Relaxed surfaces of Cu2InAlSe2S2 (P1)

Miller indices refer to the conventional cell with roughly a = 5.6 Å, b = 5.6 Å, c = 6.8 Å, alpha = 114.2°, beta = 113.9°, gamma = 90.0°. A slab's termination, or an adsorbate's site, needn't be the most stable one. Unless it was free, the lattice is the bulk crystal's, which may come from another functional.

A (010) slab (3 Al, 6 Cu, 3 In, 6 S and 6 Se atoms), relaxed in r2SCAN with the first 10 atoms held:
24
Lattice="5.5486 0 0 2.7368 6.1927 0 0 0 28.5079" pbc="T T F"
Cu 5.533 2.476 11.409
Se 7.025 4.303 12.134
In 2.741 0.077 12.796
Se 4.267 2.05 13.472
Al 2.771 3.828 14.103
S 4.059 5.6 14.737
Cu 5.738 1.319 15.28
S 6.909 3.213 15.782
Cu 5.535 4.959 16.373
Se 4.29 0.593 17.099
Se 1.548 1.808 7.151
Se 7.058 5.814 8.34
In 5.873 3.59 8.388
Al 2.772 1.276 9.085
S 3.978 3.107 9.853
Cu 2.83 5.076 10.226
S 1.364 0.709 10.815
In 2.75 2.562 17.758
Se 4.243 4.567 18.435
Al 5.5 0.121 19.144
S 1.219 1.975 19.689
Cu 6.033 4.137 19.923
Cu 2.834 0.781 20.472
S 7.191 5.686 20.997

A (100) slab (3 Al, 6 Cu, 3 In, 6 S and 6 Se atoms), relaxed in r2SCAN with the first 10 atoms held:
24
Lattice="5.5507 0 0 -2.7707 6.1776 0 0 0 28.7054" pbc="T T F"
Se -1.125 5.46 11.586
Cu 2.771 3.729 12.145
Se 4.237 1.895 12.902
Cu 0.165 6.12 13.553
S 1.461 4.283 13.952
Al 0.234 2.492 14.64
S 1.595 0.755 15.218
In 2.939 4.989 15.841
Se -1.124 3.002 16.561
Cu 2.772 1.272 17.119
Se -0.939 4.27 7.592
Cu 2.924 5.635 8.202
Cu 3.246 2.869 8.879
S 4.103 0.665 9.012
Al 0.145 4.942 9.579
S 1.563 3.248 10.264
In 0.16 1.264 10.866
Se 1.472 5.603 17.886
Cu 0.096 3.693 18.592
S 1.402 1.822 18.876
Al -2.544 6.163 19.684
In 3.344 2.331 20.287
S -1.148 4.508 20.305
Se 4.546 0.585 21.595

A (01-1) slab (3 Al, 6 Cu, 3 In, 6 S and 6 Se atoms), relaxed in r2SCAN with the first 10 atoms held:
24
Lattice="5.5486 0 0 2.7355 6.1974 0 0 0 28.7142" pbc="T T F"
Cu 2.924 2.406 11.623
Se 1.475 0.515 12.131
Al 5.505 4.852 12.928
S 4.095 3.138 13.44
In 5.477 1.162 14.102
S 6.793 5.404 14.728
Cu 2.72 3.71 15.194
Se 1.454 1.802 16.088
Cu 5.66 6.113 16.584
Se 4.212 4.222 17.091
Se 1.535 2.974 7.199
S 4.033 5.601 8.377
Al 2.361 1.321 8.553
In 5.48 3.721 9.037
S 4.15 1.691 9.826
Cu 2.786 6.138 10.207
Se 6.974 4.28 11.11
Al 5.516 2.381 17.877
S 4.158 0.617 18.396
In 2.821 4.905 19.195
S 1.348 2.852 19.638
Cu 2.493 0.781 19.873
Cu 5.49 4.139 20.619
Se 4 5.636 21.36

A (10-1) slab (3 Al, 6 Cu, 3 In, 6 S and 6 Se atoms), relaxed in r2SCAN with the first 10 atoms held:
24
Lattice="5.5507 0 0 -2.7694 6.2117 0 0 0 28.5432" pbc="T T F"
Cu -0.009 2.507 11.479
S -1.32 4.286 12.117
In 2.929 0.01 12.684
Se 1.457 2.014 13.401
Al 3.005 3.764 13.964
Se 1.647 5.608 14.706
Cu 0.155 1.367 15.355
S -1.185 3.187 15.701
Cu -0.008 5.019 16.426
S 1.451 0.587 17.065
S 4.164 1.762 7.198
In -0.235 3.536 8.291
Se -1.381 5.778 8.281
Al 3.002 1.173 8.978
Se 1.721 3.085 9.837
Cu 3.032 5.116 10.314
S 4.361 0.651 10.761
In 2.944 2.496 17.638
Se 1.518 4.567 18.291
Al 0.312 0.071 18.996
Se 4.546 2.01 19.649
Cu -0.192 4.336 19.836
Cu 2.866 0.707 20.446
S -1.548 5.661 20.931
